Relaxed structures from a DFT study of Cl substituting for Al at the coincidence interface of RuAl(110) with Ta-terminated WC-type TaN(0001)

They can include metastable forms and reference structures, such as a clean host or a free molecule. Learned potentials proposed many of the starting structures, and made any amorphous part.

A periodic cell (Al71ClN60Ru72Ta80), relaxed in r2SCAN with the first 64 atoms held:
284
Lattice="5.9655 8.4365 0 -11.931 8.4365 0 0.6049 -0.4314 24.0188" pbc="T T T"
Ru -0.198 3.877 0.05
Ru 2.674 3.873 0.046
Ru -9.371 7.977 0.029
Ru 2.785 8.096 0.05
Ru 5.657 8.091 0.046
Ru -6.388 12.195 0.029
Ru -3.021 3.96 0.136
Ru -6.536 7.944 0.085
Ru -0.039 8.178 0.136
Ru -3.553 12.163 0.085
Al -7.869 5.762 0.229
Al -4.887 9.981 0.229
Al 1.196 1.733 0.281
Al -4.742 5.963 0.293
Al 4.179 5.951 0.281
Al -1.648 6.105 0.28
Al -1.759 10.181 0.293
Al 1.334 10.323 0.28
Al -1.744 1.773 0.514
Al 1.239 5.992 0.514
Al -7.832 10.123 0.498
Al -4.849 14.341 0.498
N -7.121 5.087 20.329
N -4.138 9.305 20.329
N 0.288 2.91 20.411
N 2.993 4.179 20.408
N -2.124 4.574 20.388
N 0.577 5.854 20.417
N -4.454 6.329 20.361
N -9.497 6.762 20.38
N 3.271 7.128 20.411
N -1.829 7.568 20.38
N -6.803 8.029 20.374
N 5.976 8.397 20.408
N 0.858 8.792 20.388
N -9.223 9.69 20.395
N 3.56 10.072 20.417
N -1.472 10.547 20.361
N -6.514 10.981 20.38
N 1.154 11.786 20.38
N -3.82 12.247 20.374
N -6.24 13.908 20.395
Ta -5.48 4.962 21.841
Ta -7.744 6.663 21.811
Ta -5.074 7.925 21.828
Ta -2.498 9.18 21.841
Ta -4.761 10.881 21.811
Ta -2.091 12.143 21.828
Ta -0.699 1.495 21.908
Ta 2.005 2.802 21.868
Ta -3.192 3.158 21.86
Ta -0.463 4.375 21.855
Ta 2.284 5.713 21.908
Ta -2.798 6.119 21.855
Ta 4.987 7.02 21.868
Ta -0.21 7.376 21.86
Ta -10.173 8.265 21.854
Ta 2.52 8.593 21.855
Ta -7.499 9.578 21.879
Ta 0.185 10.337 21.855
Ta -7.19 12.484 21.854
Ta -4.517 13.796 21.879
Ru -2.602 7.623 24.012
Ru 0.381 11.841 24.012
Al -4.739 3.885 2.295
Ru -6.28 5.936 2.286
Ru -3.244 5.977 2.325
Al -10.753 8.019 2.338
Al -4.775 8.026 2.276
Al -1.76 8.102 2.296
Ru -6.264 10.118 2.335
Ru -3.3 10.153 2.28
Ru -0.259 10.194 2.318
Al -7.773 12.239 2.334
Al -1.791 12.244 2.274
Ru -3.278 14.338 2.338
Ru -0.244 1.742 2.41
Al -1.723 3.865 2.393
Al 1.209 3.883 2.356
Ru -0.291 5.993 2.388
Ru 2.737 5.961 2.411
Al -7.812 8.032 2.369
Al 1.259 8.084 2.394
Al 4.192 8.101 2.357
Ru -9.31 10.165 2.389
Ru 2.694 10.211 2.386
Al -4.833 12.252 2.364
Ru -6.325 14.385 2.391
Ru -9.258 8.049 4.444
Ru -6.249 8.042 4.427
Ru -3.274 8.059 4.429
Al -4.768 10.156 4.442
Al -1.778 10.169 4.42
Ru -6.281 12.267 4.436
Ru -3.269 12.26 4.413
Ru -0.287 12.285 4.42
Al 1.19 1.744 4.537
Al -1.778 1.753 4.512
Ru 2.688 3.849 4.459
Ru -3.269 3.863 4.461
Ru -0.288 3.866 4.481
Al -7.746 5.939 4.456
Al -4.766 5.951 4.452
Al -1.789 5.968 4.514
Al 1.204 5.97 4.514
Al 4.173 5.963 4.537
Ru -0.291 8.074 4.461
Ru 2.692 8.084 4.482
Ru 5.674 8.067 4.461
Al -7.759 10.153 4.453
Al 1.199 10.189 4.502
Al -4.768 14.372 4.463
Al -7.739 8.054 6.523
Ru -6.275 10.149 6.549
Ru -3.269 10.143 6.536
Al -7.743 12.296 6.55
Al -4.771 12.272 6.483
Al -1.782 12.272 6.526
Ru -0.301 1.759 6.62
Al -4.769 3.844 6.552
Al -1.792 3.866 6.605
Al 1.196 3.861 6.572
Ru -6.271 5.959 6.583
Ru -3.284 5.969 6.622
Ru -0.291 5.967 6.631
Ru 2.683 5.974 6.618
Al -1.797 8.047 6.582
Al -10.721 8.078 6.556
Al -4.774 8.052 6.571
Al 1.19 8.075 6.609
Al 4.179 8.079 6.57
Ru -9.222 10.183 6.58
Ru -0.304 10.159 6.584
Ru 2.693 10.186 6.625
Ru -6.238 14.403 6.581
Ru -3.274 14.383 6.567
Al -4.776 10.242 8.527
Ru -9.172 8.068 8.637
Al -1.858 10.141 8.625
Ru -6.213 12.296 8.632
Ru -3.327 12.29 8.618
Al 1.268 1.761 8.662
Ru -3.3 3.813 8.741
Ru -0.269 3.874 8.735
Ru 2.699 3.885 8.666
Al -7.757 5.925 8.684
Al -4.84 5.86 8.654
Al 4.242 5.988 8.661
Ru -0.346 8.052 8.749
Ru 2.71 8.094 8.728
Ru 5.682 8.105 8.666
Al 1.178 10.13 8.745
Al -7.729 10.208 8.667
Ru -0.305 12.214 8.673
Al -4.746 14.434 8.683
Al -1.759 1.772 8.764
Al -1.803 5.92 8.758
Al 1.217 5.998 8.757
Ru -6.254 8.052 8.813
Ru -3.362 8.003 8.86
Al -10.697 8.114 10.527
Al -1.872 12.244 10.506
Al -7.707 12.346 10.527
Cl -4.846 8.37 10.573
Al 1.206 8.081 10.747
Al -4.762 12.297 10.74
Al -4.883 3.621 10.79
Al -1.784 3.864 10.752
Al 1.354 3.99 10.766
Al -1.8 7.826 10.84
Al -7.86 8.041 10.8
Al 4.325 8.216 10.765
Ru -0.034 1.864 10.919
Ru -3.547 5.786 10.922
Ru 2.938 6.087 10.917
Ru -0.597 10.067 10.928
Ru -6.41 5.788 11.011
Ru -0.191 5.918 11.046
Ru -3.389 10.111 10.953
Ru 2.755 10.149 11.04
Ru -9.127 10.224 10.985
Ru -6.265 10.211 10.991
Ru -6.163 14.428 10.986
Ru -3.305 14.416 10.976
Ta -5.09 7.876 13.06
Ta -10.247 8.254 13.149
Ta -2.135 12.111 13.137
Ta -7.266 12.468 13.15
Ta -0.806 1.465 13.211
Ta 1.919 2.691 13.212
Ta -3.088 3.257 13.209
Ta -0.411 4.419 13.207
Ta -5.356 4.952 13.216
Ta 2.175 5.682 13.212
Ta -2.686 6.222 13.2
Ta -7.785 6.577 13.184
Ta 4.9 6.908 13.208
Ta -0.1 7.48 13.221
Ta 2.571 8.637 13.209
Ta -2.379 9.187 13.224
Ta -7.543 9.561 13.184
Ta 0.299 10.421 13.206
Ta -4.798 10.837 13.205
Ta -4.563 13.779 13.179
N -7.107 5.074 14.644
N -4.423 6.358 14.625
N -6.814 8.009 14.611
N -4.135 9.282 14.633
N -9.25 9.665 14.646
N -6.547 10.938 14.637
N -3.85 12.232 14.643
N -6.274 13.885 14.648
N -3.564 15.155 14.635
N 0.26 2.879 14.683
N -4.735 3.382 14.707
N 2.962 4.166 14.653
N -2.07 4.626 14.689
N 0.556 5.867 14.687
N 3.243 7.096 14.683
N -1.752 7.608 14.704
N 5.946 8.385 14.651
N 0.915 8.841 14.699
N 3.539 10.083 14.686
N -1.431 10.554 14.652
Ta -5.144 7.879 16.042
Ta -0.706 1.499 16.099
Ta 1.981 2.773 16.088
Ta -3.072 3.214 16.101
Ta -0.401 4.459 16.101
Ta -5.443 4.924 16.08
Ta 2.276 5.717 16.1
Ta -2.763 6.182 16.086
Ta -7.834 6.606 16.059
Ta 4.963 6.991 16.088
Ta -0.089 7.431 16.103
Ta -10.241 8.263 16.061
Ta 2.584 8.677 16.103
Ta -2.462 9.141 16.081
Ta -7.545 9.543 16.065
Ta 0.221 10.399 16.093
Ta -4.853 10.823 16.065
Ta -2.16 12.096 16.053
Ta -7.261 12.482 16.063
Ta -4.564 13.763 16.07
N 0.294 2.908 17.541
N 2.986 4.183 17.533
N -2.085 4.612 17.535
N -7.14 5.06 17.5
N 0.596 5.865 17.544
N -4.457 6.328 17.508
N 3.277 7.126 17.542
N -1.781 7.577 17.528
N -6.837 8.016 17.499
N 5.97 8.402 17.532
N 0.898 8.829 17.539
N -4.159 9.277 17.499
N -9.236 9.674 17.52
N 3.58 10.084 17.543
N -1.475 10.546 17.513
N -6.552 10.954 17.509
N 1.203 11.796 17.529
N -3.855 12.234 17.505
N -6.254 13.893 17.521
N -3.568 15.173 17.509
Ta -7.83 6.615 18.938
Ta -5.145 7.88 18.938
Ta -4.848 10.833 18.939
Ta -2.162 12.098 18.941
Ta -0.701 1.505 18.996
Ta 1.992 2.78 18.976
Ta -3.089 3.194 18.977
Ta -0.406 4.459 18.982
Ta -5.451 4.919 18.951
Ta 2.281 5.723 18.997
Ta -2.781 6.162 18.964
Ta 4.975 6.999 18.976
Ta -0.106 7.412 18.977
Ta -10.228 8.282 18.963
Ta 2.577 8.677 18.983
Ta -2.469 9.136 18.952
Ta -7.534 9.56 18.966
Ta 0.203 10.38 18.966
Ta -7.245 12.5 18.964
Ta -4.551 13.779 18.968

A periodic cell (Al71ClN60Ru72Ta80), relaxed in r2SCAN with the first 64 atoms held:
284
Lattice="5.9655 8.4365 0 -11.931 8.4365 0 0.6049 -0.4314 24.0188" pbc="T T T"
Ru -0.198 3.877 0.05
Ru 2.674 3.873 0.046
Ru -9.371 7.977 0.029
Ru 2.785 8.096 0.05
Ru 5.657 8.091 0.046
Ru -6.388 12.195 0.029
Ru -3.021 3.96 0.136
Ru -6.536 7.944 0.085
Ru -0.039 8.178 0.136
Ru -3.553 12.163 0.085
Al -7.869 5.762 0.229
Al -4.887 9.981 0.229
Al 1.196 1.733 0.281
Al -4.742 5.963 0.293
Al 4.179 5.951 0.281
Al -1.648 6.105 0.28
Al -1.759 10.181 0.293
Al 1.334 10.323 0.28
Al -1.744 1.773 0.514
Al 1.239 5.992 0.514
Al -7.832 10.123 0.498
Al -4.849 14.341 0.498
N -7.121 5.087 20.329
N -4.138 9.305 20.329
N 0.288 2.91 20.411
N 2.993 4.179 20.408
N -2.124 4.574 20.388
N 0.577 5.854 20.417
N -4.454 6.329 20.361
N -9.497 6.762 20.38
N 3.271 7.128 20.411
N -1.829 7.568 20.38
N -6.803 8.029 20.374
N 5.976 8.397 20.408
N 0.858 8.792 20.388
N -9.223 9.69 20.395
N 3.56 10.072 20.417
N -1.472 10.547 20.361
N -6.514 10.981 20.38
N 1.154 11.786 20.38
N -3.82 12.247 20.374
N -6.24 13.908 20.395
Ta -5.48 4.962 21.841
Ta -7.744 6.663 21.811
Ta -5.074 7.925 21.828
Ta -2.498 9.18 21.841
Ta -4.761 10.881 21.811
Ta -2.091 12.143 21.828
Ta -0.699 1.495 21.908
Ta 2.005 2.802 21.868
Ta -3.192 3.158 21.86
Ta -0.463 4.375 21.855
Ta 2.284 5.713 21.908
Ta -2.798 6.119 21.855
Ta 4.987 7.02 21.868
Ta -0.21 7.376 21.86
Ta -10.173 8.265 21.854
Ta 2.52 8.593 21.855
Ta -7.499 9.578 21.879
Ta 0.185 10.337 21.855
Ta -7.19 12.484 21.854
Ta -4.517 13.796 21.879
Ru -2.602 7.623 24.012
Ru 0.381 11.841 24.012
Al -4.735 3.881 2.287
Ru -6.278 5.934 2.281
Ru -3.239 5.973 2.319
Al -10.752 8.017 2.341
Al -4.774 8.024 2.272
Al -1.752 8.099 2.289
Ru -6.263 10.117 2.338
Ru -3.296 10.15 2.282
Ru -0.255 10.191 2.32
Al -7.771 12.236 2.339
Al -1.79 12.241 2.268
Ru -3.277 14.337 2.334
Ru -0.24 1.737 2.415
Al -1.714 3.861 2.392
Al 1.213 3.879 2.362
Ru -0.285 5.988 2.386
Ru 2.74 5.956 2.408
Al -7.817 8.032 2.368
Al 1.271 8.08 2.394
Al 4.199 8.097 2.364
Ru -9.308 10.163 2.394
Ru 2.7 10.206 2.389
Al -4.831 12.248 2.364
Ru -6.322 14.383 2.39
Al -7.738 5.933 4.437
Al -4.76 5.943 4.43
Ru -6.25 8.039 4.417
Ru -3.265 8.051 4.411
Al -4.762 10.151 4.448
Al -1.779 10.16 4.429
Ru -6.274 12.264 4.438
Ru -3.262 12.257 4.41
Ru -0.279 12.269 4.409
Al -1.763 1.744 4.523
Ru 2.695 3.835 4.468
Ru -3.262 3.85 4.453
Ru -0.283 3.853 4.489
Al -1.775 5.959 4.503
Al 1.214 5.96 4.511
Al 4.172 5.956 4.526
Ru -9.259 8.046 4.452
Ru -0.278 8.068 4.453
Ru 2.706 8.079 4.491
Ru 5.684 8.061 4.478
Al -7.752 10.149 4.47
Al 1.21 10.178 4.505
Al -4.762 14.367 4.456
Al 1.196 1.737 4.556
Al -4.756 3.823 6.55
Ru -6.256 5.927 6.547
Al -7.754 8.043 6.517
Al -4.763 8.038 6.527
Al -1.773 8.041 6.549
Ru -3.273 10.142 6.548
Al -4.758 12.262 6.484
Al -1.777 12.257 6.521
Ru -3.252 14.383 6.548
Al -1.776 3.844 6.607
Al 1.209 3.843 6.573
Ru -3.275 5.934 6.586
Ru -0.275 5.956 6.626
Ru 2.695 5.972 6.617
Al -10.714 8.064 6.6
Al 1.208 8.071 6.612
Al 4.208 8.073 6.605
Ru -6.252 10.148 6.564
Ru -9.21 10.151 6.612
Ru -0.293 10.154 6.584
Ru 2.709 10.175 6.632
Al -7.737 12.28 6.551
Ru -6.243 14.404 6.565
Ru -0.29 1.726 6.654
Al -4.739 14.3 8.544
Al -4.831 5.914 8.642
Al 4.262 5.975 8.643
Ru -6.324 8.037 8.628
Al -1.84 10.121 8.643
Ru -3.313 12.243 8.622
Ru -6.2 12.253 8.624
Al 1.28 1.816 8.678
Ru -3.29 3.832 8.749
Ru -0.255 3.892 8.731
Ru 2.713 3.898 8.669
Al -7.753 5.9 8.65
Al -1.791 5.924 8.748
Ru -3.275 8 8.663
Ru -0.304 8.047 8.742
Ru 2.755 8.094 8.739
Al -4.77 10.111 8.666
Al 1.196 10.135 8.741
Al -7.724 10.187 8.691
Ru -0.292 12.22 8.661
Al -1.748 1.779 8.779
Al 1.24 6.008 8.762
Ru -9.247 8.058 8.818
Ru 5.763 8.105 8.853
Al -4.821 8.006 10.509
Al -1.845 12.202 10.51
Al -7.68 12.316 10.521
Cl -10.658 7.735 10.58
Al 1.231 8.081 10.744
Al -4.74 12.261 10.737
Al -4.901 3.663 10.782
Al -1.752 3.863 10.75
Al 1.361 4.048 10.777
Al -1.903 7.874 10.782
Al -7.618 8.082 10.788
Al 4.249 8.275 10.845
Ru -0.016 1.933 10.93
Ru -3.551 5.836 10.928
Ru 2.983 6.08 10.922
Ru -0.554 10.048 10.926
Ru -6.389 5.844 10.98
Ru -0.221 5.968 11.042
Ru -3.387 10.073 10.982
Ru -6.236 10.197 10.973
Ru 2.713 10.196 11.043
Ru -9.093 10.297 10.997
Ru -6.16 14.402 10.951
Ru -3.264 14.4 10.979
Ta -5.121 7.892 13.146
Ta -10.251 8.26 13.065
Ta -2.136 12.115 13.145
Ta -7.267 12.472 13.14
Ta -0.806 1.458 13.211
Ta 1.898 2.7 13.201
Ta -3.096 3.27 13.21
Ta -0.418 4.423 13.204
Ta -5.363 4.975 13.223
Ta 2.174 5.697 13.207
Ta -2.688 6.225 13.207
Ta -7.789 6.591 13.189
Ta 4.904 6.914 13.216
Ta -0.11 7.485 13.211
Ta 2.556 8.648 13.217
Ta -2.377 9.191 13.22
Ta -7.547 9.563 13.177
Ta 0.292 10.449 13.21
Ta -4.805 10.803 13.182
Ta -4.566 13.755 13.198
N 2.957 4.169 14.641
N -7.113 5.083 14.649
N -6.84 8.014 14.636
N 5.948 8.386 14.633
N -4.131 9.296 14.648
N -9.275 9.653 14.627
N -6.555 10.937 14.635
N -3.855 12.23 14.643
N -6.272 13.883 14.646
N -3.58 15.173 14.622
N 0.255 2.884 14.677
N -4.739 3.394 14.712
N -2.071 4.631 14.693
N 0.552 5.871 14.683
N -4.419 6.342 14.656
N 3.241 7.102 14.678
N -1.756 7.609 14.71
N 0.909 8.851 14.696
N 3.535 10.089 14.684
N -1.437 10.559 14.656
Ta -10.247 8.265 16.05
Ta -0.709 1.502 16.095
Ta 1.976 2.774 16.08
Ta -3.073 3.217 16.102
Ta -0.403 4.462 16.099
Ta -5.447 4.928 16.087
Ta 2.274 5.72 16.096
Ta -2.764 6.184 16.094
Ta -7.842 6.611 16.062
Ta 4.961 6.993 16.084
Ta -0.091 7.435 16.102
Ta -5.147 7.882 16.054
Ta 2.581 8.68 16.102
Ta -2.464 9.145 16.086
Ta -7.554 9.545 16.064
Ta 0.218 10.403 16.095
Ta -4.858 10.827 16.064
Ta -2.164 12.101 16.056
Ta -7.265 12.482 16.058
Ta -4.568 13.766 16.07
N 0.293 2.91 17.539
N 2.984 4.185 17.529
N -2.085 4.613 17.538
N -7.144 5.062 17.504
N 0.595 5.867 17.542
N -4.459 6.33 17.515
N 3.275 7.128 17.54
N -1.781 7.58 17.531
N -6.842 8.019 17.503
N 5.966 8.403 17.527
N 0.897 8.832 17.539
N -4.162 9.28 17.503
N -9.241 9.676 17.515
N 3.578 10.086 17.543
N -1.477 10.549 17.515
N -6.556 10.957 17.508
N 1.201 11.798 17.532
N -3.858 12.237 17.506
N -6.257 13.895 17.519
N -3.573 15.176 17.506
Ta -7.833 6.617 18.939
Ta -5.146 7.881 18.942
Ta -4.85 10.835 18.939
Ta -2.163 12.1 18.942
Ta -0.702 1.505 18.994
Ta 1.991 2.781 18.973
Ta -3.089 3.195 18.977
Ta -0.406 4.459 18.982
Ta -5.452 4.92 18.954
Ta 2.281 5.723 18.995
Ta -2.781 6.163 18.966
Ta 4.974 7 18.974
Ta -0.107 7.413 18.977
Ta -10.23 8.283 18.96
Ta 2.577 8.678 18.983
Ta -2.47 9.138 18.953
Ta -7.537 9.562 18.966
Ta 0.202 10.381 18.967
Ta -7.247 12.501 18.962
Ta -4.553 13.781 18.967

A periodic cell (Al71ClN60Ru72Ta80), relaxed in r2SCAN with the first 64 atoms held:
284
Lattice="5.9655 8.4365 0 -11.931 8.4365 0 0.6049 -0.4314 24.0188" pbc="T T T"
Ru -0.198 3.877 0.05
Ru 2.674 3.873 0.046
Ru -9.371 7.977 0.029
Ru 2.785 8.096 0.05
Ru 5.657 8.091 0.046
Ru -6.388 12.195 0.029
Ru -3.021 3.96 0.136
Ru -6.536 7.944 0.085
Ru -0.039 8.178 0.136
Ru -3.553 12.163 0.085
Al -7.869 5.762 0.229
Al -4.887 9.981 0.229
Al 1.196 1.733 0.281
Al -4.742 5.963 0.293
Al 4.179 5.951 0.281
Al -1.648 6.105 0.28
Al -1.759 10.181 0.293
Al 1.334 10.323 0.28
Al -1.744 1.773 0.514
Al 1.239 5.992 0.514
Al -7.832 10.123 0.498
Al -4.849 14.341 0.498
N -7.121 5.087 20.329
N -4.138 9.305 20.329
N 0.288 2.91 20.411
N 2.993 4.179 20.408
N -2.124 4.574 20.388
N 0.577 5.854 20.417
N -4.454 6.329 20.361
N -9.497 6.762 20.38
N 3.271 7.128 20.411
N -1.829 7.568 20.38
N -6.803 8.029 20.374
N 5.976 8.397 20.408
N 0.858 8.792 20.388
N -9.223 9.69 20.395
N 3.56 10.072 20.417
N -1.472 10.547 20.361
N -6.514 10.981 20.38
N 1.154 11.786 20.38
N -3.82 12.247 20.374
N -6.24 13.908 20.395
Ta -5.48 4.962 21.841
Ta -7.744 6.663 21.811
Ta -5.074 7.925 21.828
Ta -2.498 9.18 21.841
Ta -4.761 10.881 21.811
Ta -2.091 12.143 21.828
Ta -0.699 1.495 21.908
Ta 2.005 2.802 21.868
Ta -3.192 3.158 21.86
Ta -0.463 4.375 21.855
Ta 2.284 5.713 21.908
Ta -2.798 6.119 21.855
Ta 4.987 7.02 21.868
Ta -0.21 7.376 21.86
Ta -10.173 8.265 21.854
Ta 2.52 8.593 21.855
Ta -7.499 9.578 21.879
Ta 0.185 10.337 21.855
Ta -7.19 12.484 21.854
Ta -4.517 13.796 21.879
Ru -2.602 7.623 24.012
Ru 0.381 11.841 24.012
Al -4.742 3.88 2.289
Ru -6.283 5.931 2.281
Ru -3.244 5.972 2.319
Al -10.757 8.016 2.331
Al -4.776 8.021 2.267
Al -1.759 8.097 2.29
Ru -6.264 10.115 2.335
Ru -3.301 10.149 2.28
Ru -0.264 10.189 2.314
Al -7.773 12.235 2.331
Al -1.794 12.24 2.267
Ru -3.281 14.333 2.335
Ru -0.245 1.738 2.405
Al -1.723 3.86 2.389
Al 1.208 3.878 2.355
Ru -0.291 5.987 2.385
Ru 2.737 5.956 2.409
Al -7.817 8.028 2.359
Al 1.259 8.078 2.391
Al 4.191 8.096 2.356
Ru -9.307 10.162 2.386
Ru 2.692 10.205 2.38
Al -4.836 12.246 2.359
Ru -6.326 14.38 2.389
Al -7.752 5.93 4.446
Al -4.771 5.939 4.434
Ru -9.263 8.041 4.431
Ru -6.253 8.035 4.408
Ru -3.276 8.046 4.415
Al -4.768 10.147 4.445
Al -1.788 10.155 4.429
Ru -6.281 12.26 4.434
Ru -3.272 12.253 4.407
Ru -0.295 12.27 4.41
Al -1.777 1.744 4.499
Al 1.199 1.74 4.522
Ru -3.276 3.847 4.451
Ru 2.695 3.843 4.455
Ru -0.29 3.857 4.477
Al -1.788 5.955 4.508
Al 1.204 5.961 4.512
Al 4.175 5.96 4.535
Ru -0.294 8.059 4.454
Ru 2.69 8.076 4.477
Ru 5.676 8.062 4.457
Al -7.754 10.147 4.458
Al 1.182 10.175 4.484
Al -4.772 14.366 4.458
Al -4.776 3.822 6.55
Al -7.754 8.042 6.484
Al -4.773 8.03 6.526
Al -10.723 8.067 6.548
Ru -3.287 10.14 6.55
Al -4.769 12.26 6.485
Al -1.79 12.254 6.525
Ru -0.283 1.756 6.593
Al -1.796 3.841 6.599
Al 1.205 3.849 6.561
Ru -6.274 5.924 6.553
Ru -3.298 5.915 6.599
Ru -0.288 5.932 6.633
Ru 2.686 5.966 6.616
Al -1.791 8.028 6.553
Al 1.182 8.057 6.6
Al 4.181 8.069 6.558
Ru -6.261 10.149 6.559
Ru -0.311 10.148 6.583
Ru -9.219 10.172 6.577
Ru 2.669 10.179 6.589
Al -7.745 12.286 6.551
Ru -6.236 14.392 6.578
Ru -3.278 14.369 6.559
Al -1.787 1.665 8.591
Al 1.259 1.742 8.649
Al -4.845 5.923 8.646
Ru -6.33 8.044 8.621
Ru -9.192 8.051 8.627
Al -1.857 10.135 8.646
Ru -6.21 12.268 8.623
Ru -3.335 12.257 8.62
Ru 2.676 3.869 8.668
Al -7.768 5.898 8.671
Al -1.812 5.982 8.721
Al 4.247 5.96 8.655
Ru -3.301 8.018 8.673
Ru -0.324 8.05 8.747
Ru 2.709 8.071 8.723
Ru 5.686 8.086 8.666
Al -4.789 10.126 8.671
Al 1.178 10.13 8.722
Al -7.736 10.198 8.685
Ru -0.287 12.221 8.668
Al -4.746 14.407 8.683
Ru -3.259 3.839 8.844
Ru -0.308 3.881 8.803
Al 1.221 5.989 8.751
Al -4.866 8.027 10.513
Al -10.688 8.087 10.529
Al -1.87 12.221 10.508
Al -7.699 12.31 10.522
Cl -1.74 3.501 10.559
Al -7.753 8.06 10.741
Al 1.23 8.076 10.742
Al -4.762 12.271 10.736
Al -4.976 3.646 10.821
Al 1.413 4.024 10.807
Al -1.93 7.842 10.791
Al 4.324 8.194 10.754
Ru -0.024 1.876 10.95
Ru 2.963 6.072 10.914
Ru -0.584 10.035 10.936
Ru -6.414 5.865 10.995
Ru -3.633 5.868 10.964
Ru -3.408 10.078 10.988
Ru 2.743 10.146 11.023
Ru -9.16 10.193 10.988
Ru -6.276 10.197 10.981
Ru -6.159 14.414 10.989
Ru -3.293 14.409 10.979
Ru -0.142 5.997 11.084
Ta -2.112 12.117 13.149
Ta -0.784 1.45 13.241
Ta 1.92 2.698 13.223
Ta -3.096 3.279 13.213
Ta -0.424 4.438 13.191
Ta -5.348 4.984 13.229
Ta 2.175 5.695 13.214
Ta -2.692 6.239 13.222
Ta -7.789 6.586 13.184
Ta 4.9 6.901 13.208
Ta -0.103 7.481 13.21
Ta -5.106 7.902 13.151
Ta -10.248 8.254 13.151
Ta 2.575 8.654 13.201
Ta -2.366 9.196 13.219
Ta -7.546 9.566 13.175
Ta 0.312 10.447 13.209
Ta -4.801 10.807 13.18
Ta -7.267 12.47 13.15
Ta -4.559 13.779 13.175
N -7.105 5.085 14.649
N -6.832 8.018 14.637
N -4.123 9.303 14.649
N -6.55 10.941 14.637
N -3.847 12.233 14.636
N -6.272 13.885 14.647
N -3.566 15.157 14.639
N 0.262 2.885 14.684
N -4.721 3.394 14.707
N 2.961 4.17 14.653
N -2.069 4.639 14.7
N 0.551 5.862 14.68
N -4.415 6.345 14.662
N 3.243 7.101 14.681
N -1.749 7.616 14.714
N 5.952 8.382 14.665
N 0.92 8.849 14.693
N -9.255 9.669 14.651
N 3.544 10.09 14.691
N -1.426 10.563 14.656
Ta -0.705 1.502 16.107
Ta 1.981 2.776 16.092
Ta -3.067 3.217 16.103
Ta -0.4 4.462 16.1
Ta -5.441 4.929 16.089
Ta 2.276 5.72 16.1
Ta -2.759 6.188 16.099
Ta -7.835 6.611 16.065
Ta 4.964 6.992 16.089
Ta -0.087 7.437 16.103
Ta -5.143 7.885 16.056
Ta -10.241 8.264 16.066
Ta 2.585 8.679 16.102
Ta -2.458 9.148 16.086
Ta -7.546 9.547 16.07
Ta 0.225 10.403 16.095
Ta -4.852 10.829 16.063
Ta -2.158 12.101 16.055
Ta -7.26 12.484 16.063
Ta -4.563 13.764 16.068
N 0.294 2.911 17.544
N -4.76 3.362 17.532
N 2.986 4.186 17.534
N -2.082 4.614 17.54
N -7.14 5.063 17.505
N 0.597 5.867 17.543
N -4.456 6.332 17.517
N -9.534 6.738 17.511
N 3.277 7.129 17.542
N -1.777 7.582 17.533
N -6.837 8.019 17.506
N 5.969 8.403 17.536
N 0.9 8.832 17.538
N -4.157 9.282 17.504
N -9.236 9.677 17.523
N 3.58 10.086 17.545
N -1.472 10.549 17.515
N -6.551 10.957 17.511
N -3.854 12.237 17.505
N -6.253 13.895 17.522
Ta -7.831 6.617 18.94
Ta -5.144 7.882 18.943
Ta -4.848 10.835 18.939
Ta -2.161 12.1 18.942
Ta -0.701 1.506 18.998
Ta 1.992 2.782 18.977
Ta -3.088 3.195 18.979
Ta -0.405 4.46 18.983
Ta -5.45 4.92 18.955
Ta 2.282 5.724 18.996
Ta -2.779 6.163 18.968
Ta 4.975 6.999 18.977
Ta -0.105 7.413 18.978
Ta -10.228 8.283 18.965
Ta 2.578 8.678 18.983
Ta -2.468 9.139 18.954
Ta -7.534 9.563 18.968
Ta 0.204 10.381 18.967
Ta -7.245 12.502 18.964
Ta -4.551 13.78 18.968
